Relaxed structures from a DFT study of the reaction SiH4(g) → SiH3* + H* (dissociative adsorption) at two neighbouring top atoms (bare Si and bare Si) on otherwise H-covered Si(111)

They can include metastable forms and reference structures, such as a clean host or a free molecule. Learned potentials proposed many of the starting structures, and made any amorphous part.

A slab (H20Si73), relaxed in r2SCAN+rVV10 with the first 27 atoms held:
93
Lattice="11.5311 0 0 -5.7655 9.9862 0 0 0 30" pbc="T T F"
H 0 0 6
H 3.844 0 6
H 7.687 0 6
H -1.922 3.329 6
H 1.922 3.329 6
H 5.765 3.329 6
H -3.844 6.657 6
H 0 6.657 6
H 3.844 6.657 6
Si 0 0 7.49
Si 3.844 0 7.49
Si 7.687 0 7.49
Si -1.922 3.329 7.49
Si 1.922 3.329 7.49
Si 5.765 3.329 7.49
Si -3.844 6.657 7.49
Si 0 6.657 7.49
Si 3.844 6.657 7.49
Si 0 2.219 8.275
Si 3.844 2.219 8.275
Si 7.687 2.219 8.275
Si -1.922 5.548 8.275
Si 1.922 5.548 8.275
Si 5.766 5.548 8.275
Si -3.844 8.877 8.275
Si 0 8.877 8.275
Si 3.844 8.877 8.275
Si 0.001 2.22 10.625
Si 3.845 2.22 10.625
Si 7.687 2.219 10.623
Si -1.921 5.549 10.623
Si 1.924 5.55 10.624
Si 5.764 5.548 10.625
Si -3.843 8.873 10.624
Si 0.002 8.875 10.625
Si 3.843 8.874 10.624
Si 1.924 1.107 11.405
Si 5.767 1.109 11.41
Si 9.61 1.108 11.405
Si 0.001 4.441 11.407
Si 3.843 4.438 11.415
Si 7.688 4.439 11.406
Si -1.92 7.766 11.412
Si 1.923 7.766 11.416
Si 5.766 7.767 11.413
Si 1.931 1.112 13.757
Si 5.769 1.11 13.763
Si 9.603 1.105 13.758
Si 3.845 4.449 13.77
Si 7.676 4.445 13.76
Si 0.008 4.454 13.759
Si 5.754 7.748 13.768
Si -1.909 7.759 13.764
Si 1.926 7.755 13.769
Si -1.917 3.333 14.515
Si 1.919 3.329 14.545
Si -3.839 6.664 14.547
Si -5.76 9.983 14.517
Si -1.917 9.98 14.539
Si 1.921 9.977 14.55
Si 5.764 3.328 14.556
Si 0.008 6.66 14.584
Si 3.837 6.654 14.599
Si 5.769 3.34 16.911
Si 9.576 3.364 16.879
Si 1.987 3.484 16.911
Si 0.111 6.602 16.937
Si 7.685 6.645 16.897
Si 5.765 9.928 16.885
Si -1.899 9.983 16.886
Si 1.921 9.973 16.902
Si 3.749 6.591 16.959
Si 0.054 2.243 17.294
Si 3.838 2.218 17.643
Si -1.885 5.584 17.647
Si -3.815 8.871 17.648
Si 7.688 2.204 17.656
Si 5.745 5.564 17.669
Si 0.006 8.841 17.657
Si 3.829 8.839 17.664
Si 1.916 5.548 18.054
H 3.839 2.212 19.14
H 0.032 2.273 19.102
H -1.934 5.533 19.142
H -3.843 8.89 19.145
H 7.725 2.225 19.153
H 5.791 5.542 19.165
H 0.001 8.886 19.154
H 3.859 8.905 19.159
Si 0.246 2.678 20.579
H 1.703 2.753 20.783
H -0.462 3.955 20.779
H -0.382 1.557 21.31

A slab (H20Si73), relaxed in r2SCAN+rVV10 with the first 27 atoms held:
93
Lattice="11.5311 0 0 -5.7655 9.9862 0 0 0 30" pbc="T T F"
H 0 0 6
H 3.844 0 6
H 7.687 0 6
H -1.922 3.329 6
H 1.922 3.329 6
H 5.765 3.329 6
H -3.844 6.657 6
H 0 6.657 6
H 3.844 6.657 6
Si 0 0 7.49
Si 3.844 0 7.49
Si 7.687 0 7.49
Si -1.922 3.329 7.49
Si 1.922 3.329 7.49
Si 5.765 3.329 7.49
Si -3.844 6.657 7.49
Si 0 6.657 7.49
Si 3.844 6.657 7.49
Si 0 2.219 8.275
Si 3.844 2.219 8.275
Si 7.687 2.219 8.275
Si -1.922 5.548 8.275
Si 1.922 5.548 8.275
Si 5.766 5.548 8.275
Si -3.844 8.877 8.275
Si 0 8.877 8.275
Si 3.844 8.877 8.275
Si 0 2.22 10.626
Si 3.844 2.219 10.625
Si 7.688 2.218 10.624
Si -1.921 5.547 10.625
Si 1.921 5.547 10.626
Si 5.765 5.545 10.621
Si -3.842 8.878 10.62
Si 0.001 8.876 10.624
Si 3.843 8.877 10.625
Si 1.922 1.109 11.411
Si 5.766 1.109 11.411
Si 9.61 1.109 11.414
Si 0.001 4.438 11.418
Si 3.844 4.438 11.411
Si 7.687 4.437 11.406
Si -1.921 7.767 11.406
Si 1.923 7.766 11.413
Si 5.769 7.765 11.397
Si 5.772 7.764 13.744
Si 1.921 1.108 13.765
Si 5.767 1.108 13.764
Si 9.612 1.109 13.769
Si -0.001 4.438 13.777
Si 3.844 4.438 13.766
Si 7.685 4.437 13.757
Si -1.923 7.769 13.757
Si 1.923 7.765 13.769
Si 3.845 -0.001 14.548
Si 5.767 3.328 14.549
Si -3.842 6.655 14.539
Si 3.854 6.659 14.539
Si 5.768 9.976 14.543
Si 1.922 3.327 14.555
Si 9.605 3.329 14.553
Si -0.004 6.661 14.552
Si 1.924 9.985 14.552
Si -1.92 3.326 16.912
Si 1.93 3.319 16.923
Si 5.77 3.326 16.901
Si -3.837 6.654 16.89
Si 0.001 6.658 16.911
Si 3.861 6.661 16.895
Si -1.918 9.982 16.9
Si 1.926 9.984 16.904
Si 5.771 9.972 16.9
Si 0.004 2.204 17.595
Si 1.938 5.55 17.574
Si 3.856 2.211 17.674
Si 7.689 2.214 17.67
Si -1.921 5.546 17.669
Si 5.776 5.544 17.662
Si -3.836 8.869 17.663
Si 0.005 8.877 17.67
Si 3.847 8.874 17.668
H 3.863 2.206 19.169
H 7.683 2.214 19.165
H -1.95 5.562 19.164
H 5.779 5.55 19.157
H -3.836 8.862 19.158
H 0.001 8.887 19.165
H 3.849 8.869 19.163
H 0.395 4.06 19.927
H 0.666 6.377 20.616
Si 1 4.969 20.937
H 2.471 4.785 20.953
H 0.447 4.628 22.273
